Relaxed structures from a DFT study of an N vacancy near the interface of Si3N4 on the polar faces of GaN

They can include metastable forms and reference structures, such as a clean host or a free molecule. Learned potentials proposed many of the starting structures, and made any amorphous part.

A periodic cell (Ga75H21N145Si50, charge +2, net moment 1 μB), relaxed in r2SCAN:
291
Lattice="11.4786 0 0 -0.4415 11.4701 0 -0.2932 -0.2245 23.9293" pbc="T T T"
H 7.212 10.338 -0.002
N 10.175 1.238 0.43
N 0.015 6.607 0.603
N 9.196 4.416 0.673
N 1.697 0.427 0.823
N 7.001 1.964 0.778
N 3.857 2.715 0.84
N 6.137 4.98 0.763
N 10.545 9.632 0.788
N 4.32 11.086 0.78
N 0.77 3.563 0.85
N 3.056 5.776 0.854
N 8.311 7.359 0.909
N 5.264 8.075 0.891
N 2.168 8.85 0.851
N 7.429 10.402 0.983
Ga 8.74 2.498 1.258
Ga 9.241 10.973 1.319
Ga 0.419 1.671 1.371
Ga 5.707 3.168 1.423
Ga 4.748 6.261 1.426
Ga 1.793 7.026 1.404
Ga 10.131 7.849 1.386
Ga 0.848 10.184 1.4
Ga 6.546 0.277 1.461
Ga 3.379 0.898 1.461
Ga 2.597 4.087 1.481
Ga 10.952 4.855 1.458
Ga 7.85 5.564 1.467
Ga 3.919 9.335 1.504
Ga 6.997 8.617 1.552
N 0.361 1.739 3.338
N 8.799 2.508 3.265
N 10.105 7.849 3.327
N 9.222 10.94 3.292
N 6.538 0.198 3.402
N 3.477 0.948 3.404
N 5.66 3.26 3.372
N 2.575 4.003 3.414
N 10.968 4.827 3.362
N 7.878 5.551 3.379
N 4.814 6.316 3.387
N 1.694 7.087 3.37
N 3.912 9.365 3.417
N 0.817 10.125 3.366
N 7.005 8.613 3.452
Ga 1.686 0.45 4
Ga 10.094 1.238 3.995
Ga 7.017 1.997 3.971
Ga 3.905 2.733 4.036
Ga 0.809 3.505 4.013
Ga 9.208 4.267 3.997
Ga 6.103 5.031 4.028
Ga 3.028 5.805 4.004
Ga -0.052 6.601 4.034
Ga 8.348 7.337 4.028
Ga 2.124 8.864 4.034
Ga 10.533 9.653 3.987
Ga 7.459 10.426 4.01
Ga 5.231 8.084 4.061
Ga 4.347 11.158 4.062
N 7.007 1.989 5.935
N 9.211 4.277 5.942
N 10.529 9.651 5.942
N 1.688 0.459 5.967
N 10.092 1.227 5.956
N 3.901 2.745 5.982
N 0.809 3.511 5.963
N 6.113 5.035 5.966
N 3.02 5.807 5.96
N -0.069 6.585 5.974
N 8.34 7.347 5.963
N 5.226 8.097 5.992
N 2.128 8.878 5.979
N 7.453 10.415 5.958
N 4.342 11.162 6.003
Ga 6.559 0.209 6.601
Ga 3.446 0.968 6.627
Ga 0.379 1.732 6.629
Ga 8.762 2.494 6.592
Ga 5.672 3.246 6.596
Ga 2.576 4.024 6.609
Ga 10.978 4.79 6.598
Ga 7.881 5.556 6.571
Ga 4.783 6.304 6.608
Ga 1.71 7.088 6.603
Ga 10.1 7.881 6.607
Ga 7.001 8.627 6.581
Ga 3.894 9.372 6.616
Ga 0.809 10.154 6.629
Ga 9.214 10.914 6.611
N 8.754 2.5 8.545
N 5.662 3.241 8.548
N 7.874 5.572 8.508
N 1.71 7.092 8.546
N 6.991 8.63 8.523
N 6.543 0.196 8.563
N 3.442 0.973 8.584
N 0.386 1.731 8.603
N 2.573 4.023 8.568
N 10.987 4.796 8.552
N 4.782 6.295 8.556
N 10.104 7.908 8.558
N 3.889 9.358 8.558
N 0.816 10.155 8.604
N 9.21 10.912 8.571
Ga 9.198 4.306 9.126
Ga -0.06 6.606 9.144
Ga 8.328 7.361 9.123
Ga 5.232 8.087 9.147
Ga 10.083 1.23 9.191
Ga 6.985 1.98 9.186
Ga 3.893 2.756 9.218
Ga 0.827 3.518 9.24
Ga 6.122 5.022 9.155
Ga 3.007 5.805 9.203
Ga 2.131 8.861 9.225
Ga 7.439 10.398 9.183
Ga 4.313 11.144 9.17
Ga 1.705 0.451 9.288
Ga 10.542 9.684 9.279
N 8.337 7.388 11.044
N 10.06 1.244 11.132
N 9.185 4.347 11.056
N 6.131 4.992 11.108
N -0.071 6.643 11.073
N 5.243 8.053 11.091
N 4.266 11.097 11.111
N 6.98 1.959 11.16
N 3.888 2.767 11.183
N 0.814 3.534 11.243
N 2.992 5.807 11.156
N 2.141 8.833 11.189
N 7.426 10.392 11.153
N 1.719 0.443 11.292
N 10.552 9.748 11.321
Ga 10.948 4.872 11.641
Ga 6.472 0.149 11.702
Ga 8.764 2.561 11.675
Ga 7.856 5.633 11.698
Ga 4.787 6.256 11.702
Ga 10.08 7.91 11.729
Ga 6.993 8.594 11.715
Ga 3.501 0.975 11.844
Ga 5.665 3.229 11.776
Ga 1.665 7.055 11.821
Ga 3.927 9.286 11.75
Ga 9.121 11.002 11.849
Ga 0.337 1.722 11.856
Ga 2.585 4.057 11.917
Ga 0.924 10.111 11.992
H 0.174 1.556 13.397
N 6.071 -0.075 13.527
H 3.9 1.164 13.47
N 8.934 2.938 13.53
N 10.768 5.204 13.596
N 8.062 5.784 13.626
N 4.989 6.095 13.604
N 9.977 7.838 13.645
N 6.98 8.285 13.625
N 2.906 4.263 13.807
N 1.376 7.13 13.768
N 4.054 8.663 13.764
N 8.999 -0.022 13.922
N 5.548 3.141 13.861
H -0.033 4.545 13.998
Si 9.113 4.56 14.044
N 1.595 9.82 13.951
H 6.514 3.382 14.111
H 4.263 9.61 14.121
Si -0.25 6.84 14.248
Si 8.391 7.41 14.155
Si 5.486 7.594 14.198
Si 4.523 4.641 14.347
H 0.375 2.69 14.44
Si 5.515 1.288 14.502
Si 2.381 8.334 14.484
H 9.301 10.957 14.458
Si 6.928 11.153 14.597
Si 8.779 1.691 14.673
N 7.198 1.354 15.226
N 0.493 3.382 15.192
Si 0.947 10.643 15.218
Si 2.14 3.869 15.268
N 1.534 0.852 15.461
N 9.104 4.306 15.718
N 10.726 10.667 15.669
N 4.629 0.432 15.897
N 10.028 1.808 15.897
N 3.352 2.743 15.87
N 5.699 7.622 15.92
N 8.478 7.835 15.914
N 6.581 10.165 15.93
N 11.014 6.772 16.041
Si 10.502 3.431 16.148
N 4.67 4.851 16.083
Si -0.096 0.854 16.217
N 2.786 8.026 16.194
Si 3.024 1.171 16.282
H 8.9 5.118 16.278
N 1.904 5.23 16.407
Si 7.026 8.586 16.439
Si 9.852 7.722 16.917
Si 4.375 7.907 16.901
N 1.403 10.135 16.898
Si 5.261 10.864 16.904
H 6.397 2.06 17.021
Si 4.529 3.361 16.976
Si 0.406 5.663 17.078
Si 3.411 5.397 17.198
Si -0.24 10.312 17.278
N 10.938 4.216 17.579
Si 2.544 9.168 17.607
N 4.273 9.55 17.551
N 5.692 2.373 17.696
H 7.102 6.065 17.751
N 2.602 1.347 17.929
N 10.508 8.979 17.901
N -0.106 0.393 17.985
N 4.05 6.69 18.105
N 6.84 0.131 18.154
N 3.487 4.02 18.214
N 7.129 8.767 18.154
H 2.088 0.598 18.362
N 9.515 6.864 18.542
H 8.765 2.195 18.713
Si 7.376 10.388 18.848
Si 2.703 2.717 18.933
Si 8.006 6.021 18.908
Si 5.896 1.294 19.13
Si 10.128 3.906 19.099
N 9.674 2.24 19.169
Si -0.266 6.523 19.222
Si 10.399 0.719 19.41
N 8.46 4.479 19.407
N 2.069 8.829 19.371
N 9.007 10.692 19.426
Si 10.148 9.361 19.551
Si 6.51 8.165 19.709
Si 4.306 6.3 19.805
N 4.991 -0.083 19.947
N 9.863 7.638 19.87
N 1.368 3.019 20.004
N -0.327 5.019 19.987
N 3.894 2.268 20.071
N 5.456 4.915 20.141
N 6.448 2.485 20.342
N 2.558 5.926 20.333
N 7.486 6.89 20.283
Si 1.619 7.379 20.293
N 4.911 7.941 20.254
N 6.672 9.78 20.301
N 2.15 0.316 20.513
Si 7.159 4.032 20.451
N -0.061 9.827 20.634
Si 1.723 10.083 20.605
Si 4.931 3.372 20.737
Si 1.233 4.639 20.677
Si 3.801 0.729 20.797
Si 4.807 9.755 20.797
N 11.014 0.92 21.135
Si 1.148 1.593 21.08
H -0.447 10.617 21.175
Si 8.745 7.331 21.412
N 3.155 9.866 21.674
H 0.177 8.36 21.831
N 0.711 7.489 21.856
Si 7.333 10.115 21.881
N 8.395 0.297 22.121
N 8.427 8.805 22.146
N 7.386 4.317 22.172
N 9.598 6.035 22.301
N 4.531 3.636 22.389
N 0.795 4.848 22.354
N 5.576 10.126 22.393
H 7.588 0.822 22.482
N 4.102 0.931 22.467
Si 9.83 1.263 22.512
N 1.699 2.306 22.549
N 10.152 3.047 22.494
H 5.509 6.116 22.551
Si 8.989 4.388 22.839
Si -0.15 6.237 22.764
Si 5.795 4.722 22.953
Si 4.09 10.821 22.974
Si 3.456 2.399 23.058
Si 0.405 3.356 23.068
H 10.175 9.384 23.697
H 7.983 7.241 23.825
H 4.995 7.9 23.801
H 1.924 8.609 23.759

A periodic cell (Ga75H21N145Si50, charge +3), relaxed in r2SCAN:
291
Lattice="11.4786 0 0 -0.4415 11.4701 0 -0.2932 -0.2245 23.9293" pbc="T T T"
H 7.244 10.294 0.021
N 10.163 1.233 0.442
N 0.024 6.617 0.588
N 9.181 4.401 0.689
N 6.991 1.967 0.81
N 3.844 2.72 0.839
N 0.759 3.569 0.842
N 6.129 4.985 0.766
N 2.167 8.857 0.834
N 10.539 9.634 0.783
N 4.301 11.094 0.776
N 1.686 0.447 0.899
N 3.05 5.778 0.917
N 8.302 7.355 0.928
N 5.264 8.083 0.89
N 7.418 10.403 1.008
Ga 8.74 2.501 1.265
Ga 9.231 10.971 1.325
Ga 0.378 1.699 1.381
Ga 5.694 3.182 1.423
Ga 10.939 4.867 1.447
Ga 4.774 6.274 1.425
Ga 1.765 7.047 1.402
Ga 10.122 7.846 1.374
Ga 0.834 10.165 1.392
Ga 6.534 0.266 1.457
Ga 3.402 0.91 1.469
Ga 2.573 4.062 1.483
Ga 7.848 5.562 1.471
Ga 3.919 9.34 1.497
Ga 7 8.616 1.566
N 0.358 1.743 3.343
N 8.797 2.505 3.27
N 10.108 7.85 3.322
N 9.223 10.94 3.297
N 6.535 0.199 3.402
N 3.474 0.951 3.408
N 5.658 3.261 3.373
N 2.572 4.008 3.414
N 10.967 4.83 3.356
N 7.876 5.551 3.384
N 4.811 6.318 3.383
N 1.696 7.09 3.365
N 3.911 9.368 3.411
N 0.818 10.131 3.357
N 7.003 8.613 3.465
Ga 1.683 0.454 4.004
Ga 10.088 1.235 4.001
Ga 7.016 1.996 3.973
Ga 3.907 2.737 4.038
Ga 0.801 3.512 4.015
Ga 9.207 4.268 3.996
Ga 6.106 5.032 4.028
Ga 3.027 5.81 4.007
Ga -0.056 6.602 4.031
Ga 8.351 7.337 4.027
Ga 2.128 8.869 4.03
Ga 10.53 9.65 3.984
Ga 7.459 10.427 4.013
Ga 5.232 8.089 4.062
Ga 4.35 11.157 4.063
N 7.012 1.989 5.936
N 9.218 4.275 5.941
N 10.536 9.65 5.938
N 1.692 0.459 5.966
N 10.098 1.226 5.958
N 3.905 2.744 5.983
N 0.815 3.51 5.962
N 6.117 5.035 5.965
N 3.026 5.806 5.959
N -0.061 6.584 5.97
N 8.347 7.346 5.962
N 5.229 8.096 5.992
N 2.132 8.878 5.973
N 7.458 10.416 5.96
N 4.346 11.163 6.002
Ga 6.566 0.21 6.602
Ga 3.45 0.966 6.628
Ga 0.383 1.731 6.632
Ga 8.768 2.494 6.593
Ga 5.68 3.246 6.598
Ga 2.581 4.025 6.61
Ga 10.982 4.79 6.597
Ga 7.889 5.555 6.569
Ga 4.79 6.303 6.608
Ga 1.715 7.088 6.601
Ga 10.106 7.88 6.605
Ga 7.008 8.626 6.578
Ga 3.899 9.372 6.614
Ga 0.813 10.153 6.628
Ga 9.22 10.913 6.611
N 8.766 2.498 8.545
N 5.673 3.239 8.55
N 10.999 4.791 8.549
N 7.887 5.567 8.505
N 1.725 7.09 8.543
N 7.003 8.626 8.52
N 6.554 0.195 8.563
N 3.453 0.97 8.585
N 0.397 1.728 8.605
N 2.584 4.019 8.567
N 4.795 6.29 8.553
N 10.117 7.906 8.554
N 3.9 9.358 8.554
N 0.827 10.154 8.6
N 9.223 10.911 8.57
Ga 9.21 4.302 9.128
Ga -0.048 6.603 9.137
Ga 8.341 7.356 9.119
Ga 5.244 8.085 9.14
Ga 10.093 1.227 9.195
Ga 7.001 1.978 9.187
Ga 3.906 2.753 9.216
Ga 0.837 3.514 9.24
Ga 6.137 5.02 9.155
Ga 3.022 5.802 9.195
Ga 2.142 8.862 9.22
Ga 7.453 10.395 9.178
Ga 4.327 11.142 9.168
Ga 1.715 0.447 9.288
Ga 10.553 9.681 9.277
N 8.355 7.379 11.04
N 10.076 1.242 11.138
N 9.205 4.341 11.058
N 6.153 4.988 11.112
N -0.05 6.637 11.063
N 5.258 8.048 11.082
N 7.443 10.389 11.147
N 4.286 11.094 11.111
N 7.001 1.957 11.162
N 3.907 2.76 11.186
N 0.833 3.528 11.246
N 3.018 5.799 11.15
N 2.157 8.834 11.183
N 1.736 0.435 11.292
N 10.567 9.744 11.317
Ga 10.966 4.869 11.643
Ga 6.494 0.146 11.694
Ga 8.784 2.562 11.689
Ga 7.882 5.626 11.707
Ga 4.811 6.253 11.694
Ga 10.1 7.903 11.718
Ga 7.011 8.589 11.701
Ga 3.945 9.282 11.742
Ga 3.516 0.966 11.843
Ga 5.687 3.224 11.771
Ga 1.689 7.053 11.796
Ga 0.355 1.714 11.857
Ga 2.606 4.05 11.9
Ga 9.137 10.996 11.85
Ga 0.935 10.104 11.997
H 0.205 1.536 13.399
N 6.099 -0.067 13.525
H 3.919 1.158 13.47
N 8.953 2.941 13.549
N 10.797 5.204 13.593
N 8.089 5.782 13.636
N 5.013 6.095 13.603
N 10.013 7.823 13.631
N 6.998 8.284 13.603
N 1.431 7.108 13.736
N 2.952 4.264 13.813
N 4.076 8.669 13.751
N 9.02 -0.033 13.924
N 5.577 3.134 13.868
H -0.012 4.532 13.993
N 1.575 9.79 13.966
H 6.549 3.363 14.105
Si 9.147 4.564 14.074
H 4.284 9.612 14.119
Si -0.198 6.84 14.229
Si 8.416 7.423 14.153
Si 5.512 7.607 14.196
H 0.42 2.657 14.424
Si 4.58 4.636 14.356
Si 5.537 1.281 14.505
Si 2.41 8.326 14.473
H 9.316 10.938 14.464
Si 6.951 11.138 14.602
Si 8.81 1.68 14.68
N 7.22 1.343 15.225
N 0.528 3.371 15.157
Si 2.153 3.87 15.271
Si 0.904 10.573 15.259
N 1.51 0.787 15.495
N 9.19 4.309 15.745
N 10.686 10.593 15.715
N 4.641 0.432 15.896
N 10.063 1.78 15.901
N 3.343 2.726 15.853
N 5.718 7.625 15.912
N 8.499 7.864 15.872
N 6.585 10.156 15.929
N -0.365 6.803 16.015
N 4.693 4.825 16.086
Si 10.565 3.391 16.154
N 2.818 8.018 16.174
Si -0.118 0.77 16.273
Si 3.011 1.145 16.273
H 9.012 5.09 16.361
N 1.929 5.239 16.397
Si 7.054 8.579 16.448
Si 9.833 7.613 16.913
Si 4.398 7.909 16.897
N 1.342 10.045 16.912
Si 5.279 10.858 16.916
H 6.406 2.042 17.033
Si 4.532 3.338 16.976
Si 0.395 5.609 17.009
Si 3.437 5.393 17.199
Si -0.303 10.198 17.337
N 4.262 9.555 17.542
N 11.056 4.152 17.594
Si 2.533 9.141 17.609
N 5.678 2.333 17.694
H 6.96 6.061 17.818
N 2.588 1.347 17.921
N -0.119 0.321 18.014
N 10.433 8.874 17.999
N 9.531 6.455 18.117
N 4.063 6.691 18.093
N 6.864 0.117 18.167
N 3.481 3.998 18.188
N 7.118 8.763 18.159
H 1.996 0.627 18.309
H 8.719 2.178 18.812
Si 8.04 6.024 18.82
Si 2.674 2.718 18.937
Si 7.388 10.362 18.88
Si 5.921 1.276 19.142
N 9.68 2.225 19.137
Si 10.091 3.906 19.08
N 2.054 8.809 19.344
Si 10.381 0.692 19.426
N 8.417 4.456 19.382
Si 10.751 6.626 19.377
N 9.002 10.672 19.492
Si 6.528 8.127 19.723
Si 10.136 9.314 19.686
Si 4.278 6.31 19.803
N 4.996 -0.062 19.948
N 1.317 3.025 19.985
N -0.418 5.045 19.988
N 3.841 2.3 20.099
Si 1.533 7.338 20.147
N 5.414 4.928 20.154
N 2.487 5.901 20.221
N 6.417 2.508 20.332
N 7.541 6.873 20.253
N 4.908 7.931 20.259
N 6.659 9.756 20.32
Si 7.132 4.074 20.441
N 9.933 7.789 20.357
N 2.159 0.335 20.497
Si 1.163 4.654 20.624
N -0.009 9.902 20.644
Si 1.725 10.089 20.589
Si 4.904 3.386 20.742
Si 3.794 0.747 20.791
Si 4.805 9.748 20.8
N 11.002 0.929 21.147
Si 1.137 1.595 21.066
H -0.37 10.716 21.164
Si 8.723 7.373 21.495
H 0.188 8.302 21.732
N 3.148 9.88 21.657
N 0.735 7.438 21.769
Si 7.274 10.098 21.925
N 8.368 0.294 22.137
N 7.362 4.316 22.178
N 0.782 4.833 22.33
N 8.224 8.753 22.329
N 4.516 3.645 22.403
N 9.57 6.011 22.364
N 5.539 10.148 22.402
H 7.564 0.835 22.477
N 4.089 0.942 22.468
Si 9.807 1.259 22.508
N 10.127 3.038 22.511
N 1.679 2.29 22.555
H 5.486 6.126 22.566
Si -0.166 6.228 22.728
Si 8.969 4.392 22.849
Si 3.442 2.407 23.05
Si 5.787 4.732 22.95
Si 4.063 10.829 22.959
Si 0.377 3.349 23.051
H 1.924 8.61 23.741
H 10.159 9.387 23.692
H 7.954 7.284 23.848
H 5.014 7.913 23.8

A periodic cell (Ga75H21N145Si50, charge +3), relaxed in r2SCAN:
291
Lattice="11.4786 0 0 -0.4415 11.4701 0 -0.2932 -0.2245 23.9293" pbc="T T T"
H 7.381 10.373 0.055
N 10.172 1.195 0.478
N -0.005 6.567 0.596
N 9.162 4.368 0.703
N 6.1 4.946 0.743
N 6.997 1.915 0.766
N 3.863 2.686 0.812
N 3.05 5.765 0.824
N 2.192 8.858 0.831
N 10.562 9.607 0.806
N 1.715 0.419 0.865
N 0.751 3.546 0.852
N 8.303 7.33 0.934
N 5.273 8.073 0.905
N 4.391 11.167 0.92
N 7.461 10.394 1.058
Ga 8.746 2.475 1.273
Ga 0.422 1.66 1.388
Ga 5.702 3.141 1.421
Ga 4.735 6.255 1.416
Ga 1.783 7.025 1.357
Ga 10.128 7.819 1.384
Ga 0.866 10.166 1.406
Ga 9.282 10.944 1.381
Ga 3.364 0.923 1.532
Ga 2.583 4.081 1.455
Ga 10.935 4.839 1.46
Ga 7.825 5.542 1.459
Ga 3.93 9.332 1.503
Ga 6.641 0.279 1.613
Ga 7.009 8.598 1.572
N 8.791 2.497 3.274
N 1.694 7.088 3.343
N 10.106 7.844 3.331
N 9.238 10.933 3.337
N 3.478 0.956 3.45
N 0.36 1.738 3.352
N 5.664 3.25 3.366
N 2.576 4.001 3.395
N 10.963 4.822 3.365
N 7.868 5.543 3.375
N 4.81 6.316 3.378
N 3.918 9.374 3.417
N 0.823 10.122 3.376
N 6.565 0.202 3.498
N 7.007 8.613 3.473
Ga 1.678 0.447 4.013
Ga 10.096 1.241 4.012
Ga 7.024 2.017 4.019
Ga 3.906 2.748 4.046
Ga 0.808 3.507 4.008
Ga 9.205 4.266 3.993
Ga 6.097 5.032 4.019
Ga 3.021 5.808 3.985
Ga -0.048 6.599 4.023
Ga 8.351 7.328 4.024
Ga 2.129 8.859 4.025
Ga 10.547 9.638 4.002
Ga 5.231 8.084 4.06
Ga 7.485 10.409 4.054
Ga 4.347 11.156 4.085
N 9.212 4.285 5.939
N 3.018 5.817 5.948
N 1.683 0.471 5.975
N 10.089 1.242 5.967
N 7.008 2.009 5.964
N 3.904 2.762 5.987
N 0.808 3.523 5.959
N 6.11 5.043 5.957
N -0.067 6.595 5.969
N 8.341 7.352 5.962
N 5.223 8.107 5.992
N 2.132 8.885 5.974
N 10.531 9.657 5.956
N 7.459 10.422 5.986
N 4.343 11.171 6.018
Ga 6.562 0.223 6.605
Ga 3.444 0.983 6.617
Ga 0.375 1.748 6.628
Ga 8.766 2.511 6.605
Ga 5.671 3.264 6.606
Ga 2.572 4.037 6.598
Ga 10.977 4.803 6.589
Ga 7.879 5.562 6.559
Ga 4.783 6.311 6.59
Ga 1.709 7.098 6.59
Ga 10.099 7.886 6.602
Ga 7.002 8.632 6.575
Ga 3.893 9.381 6.613
Ga 0.813 10.163 6.62
Ga 9.22 10.93 6.616
N 10.986 4.82 8.549
N 7.871 5.586 8.493
N 4.787 6.311 8.541
N 1.71 7.113 8.543
N 6.987 8.653 8.515
N 6.544 0.222 8.562
N 3.441 0.996 8.569
N 0.378 1.756 8.601
N 8.754 2.528 8.553
N 5.665 3.263 8.554
N 2.568 4.039 8.557
N 10.098 7.927 8.561
N 3.884 9.383 8.561
N 0.817 10.178 8.598
N 9.205 10.947 8.57
Ga 9.196 4.333 9.125
Ga -0.063 6.626 9.127
Ga 8.311 7.373 9.098
Ga 5.232 8.106 9.118
Ga 4.317 11.178 9.149
Ga 10.077 1.261 9.203
Ga 6.991 2.002 9.191
Ga 3.895 2.775 9.196
Ga 0.821 3.541 9.232
Ga 6.128 5.043 9.151
Ga 3.015 5.817 9.162
Ga 2.125 8.886 9.2
Ga 10.533 9.72 9.245
Ga 7.436 10.423 9.172
Ga 1.703 0.484 9.261
N 8.303 7.406 11.016
N 10.044 1.293 11.146
N 9.188 4.394 11.051
N 6.137 5.023 11.108
N 3.009 5.819 11.121
N -0.066 6.687 11.083
N 5.233 8.087 11.063
N 7.415 10.425 11.139
N 4.27 11.143 11.094
N 6.987 1.986 11.165
N 3.894 2.786 11.154
N 0.811 3.566 11.236
N 2.126 8.864 11.208
N 1.719 0.486 11.257
N 10.533 9.804 11.272
Ga 10.945 4.897 11.646
Ga 10.034 7.972 11.625
Ga 6.475 0.181 11.712
Ga 8.757 2.624 11.698
Ga 7.861 5.658 11.727
Ga 4.797 6.294 11.669
Ga 1.699 7.058 11.705
Ga 6.981 8.633 11.687
Ga 3.935 9.341 11.67
Ga 3.496 1.01 11.818
Ga 5.667 3.253 11.754
Ga 0.33 1.754 11.853
Ga 2.595 4.061 11.879
Ga 0.879 10.181 11.927
Ga 9.097 11.047 11.854
H 0.208 1.525 13.385
N 6.046 -0.076 13.541
H 3.911 1.198 13.457
N 9.893 7.981 13.528
N 8.889 3.047 13.554
N 10.771 5.32 13.57
N 4.955 6.184 13.57
N 6.944 8.364 13.6
N 2.96 4.288 13.738
N 8.062 5.848 13.66
N 4.073 8.805 13.732
N 5.571 3.18 13.815
N 8.967 0.003 13.893
N 1.425 7.162 13.918
N 1.497 9.935 13.916
H 4.373 9.771 13.992
H 6.547 3.391 14.053
Si 9.141 4.649 14.123
H -0.034 4.678 14.055
Si -0.375 6.994 14.104
Si 8.346 7.496 14.141
Si 5.474 7.665 14.177
Si 4.564 4.689 14.279
Si 2.426 8.584 14.337
H 0.394 2.726 14.369
H 9.276 11.007 14.446
Si 5.491 1.309 14.483
Si 8.787 1.741 14.638
Si 6.913 11.186 14.621
N 0.537 3.465 15.063
N 7.19 1.396 15.197
Si 2.177 3.855 15.176
Si 0.819 10.658 15.262
N 1.448 0.853 15.533
Si 1.444 6.72 15.737
N 10.617 10.662 15.722
N 10.052 1.845 15.77
N 3.374 2.722 15.797
N 9.353 4.454 15.781
N -0.23 7.124 15.848
N 4.604 0.468 15.913
N 5.667 7.679 15.891
N 8.489 7.898 15.872
N 4.747 4.858 16.001
N 6.559 10.232 15.994
N 2.663 7.944 16.101
Si 10.656 3.431 16.206
Si -0.202 0.854 16.31
Si 2.973 1.173 16.268
N 2.059 5.274 16.262
H 9.203 5.207 16.433
Si 7.025 8.625 16.455
H 6.641 2.223 16.743
Si 4.625 3.358 16.808
Si 9.906 7.636 16.853
Si 4.359 7.881 16.912
N 1.279 10.037 16.882
Si 5.162 10.863 16.931
Si 3.506 5.32 17.162
Si -0.369 10.235 17.33
N 5.975 2.604 17.445
N 4.123 9.511 17.41
N 11.119 3.497 17.749
H 6.969 5.978 17.69
Si 2.418 9.12 17.665
N 2.568 1.283 17.922
N -0.196 0.348 18.033
N 9.558 6.418 18.004
N 10.397 8.874 17.96
N 3.599 3.924 18.137
N 4.067 6.631 18.069
H 1.78 0.711 18.208
N 6.985 8.802 18.165
N 6.55 0.129 18.344
Si 8.038 6 18.7
Si 6.06 1.71 18.89
Si 2.815 2.633 18.9
Si 10.098 3.679 19.013
Si 7.257 10.386 18.966
N 1.91 8.548 19.2
N 9.488 2.11 19.407
N 8.532 4.534 19.431
Si 10.475 6.427 19.446
Si 10.33 0.628 19.491
N 8.937 10.623 19.501
Si 10.13 9.271 19.632
Si 6.481 8.125 19.732
N 4.305 1.966 19.769
N -0.233 5.035 19.831
Si 4.283 6.176 19.798
H 8.72 2.115 20.074
N 1.667 3.024 20.123
N 5.44 4.83 20.124
N 3.768 10.51 20.065
N 7.517 6.83 20.155
N 6.637 2.569 20.275
N 4.913 7.732 20.323
N 9.911 7.732 20.335
Si 7.178 4.22 20.446
N 2.608 5.938 20.422
N 6.615 9.704 20.369
N 0.042 9.879 20.442
Si 1.858 10.006 20.365
N 2.161 0.309 20.581
Si 1.287 4.685 20.638
Si 3.836 0.524 20.675
Si 5.043 3.24 20.707
Si 1.995 7.545 20.786
Si 1.164 1.55 21.125
Si 4.369 9.251 21.051
H -0.272 10.63 21.063
N 11.02 0.863 21.212
Si 8.674 7.286 21.477
N 2.719 8.88 21.612
N 0.594 7.335 21.814
H 0.135 8.245 21.789
Si 7.216 9.97 21.927
N 8.341 0.163 22.222
N 7.328 4.341 22.192
N 4.527 3.483 22.318
N 0.738 4.771 22.306
N 9.532 5.93 22.332
N 8.137 8.618 22.348
N 4.143 0.842 22.373
N 10.092 2.973 22.532
H 5.324 6.029 22.522
N 5.371 9.929 22.452
Si 9.817 1.172 22.564
N 1.676 2.23 22.619
H 7.592 0.712 22.666
Si -0.219 6.15 22.741
Si 8.942 4.331 22.87
Si 5.73 4.674 22.935
Si 3.406 2.328 23.038
Si 0.368 3.306 23.065
Si 4.425 11.073 23.217
H 1.971 8.655 23.734
H 10.207 9.383 23.715
H 5.017 7.915 23.818
H 7.956 7.282 23.855
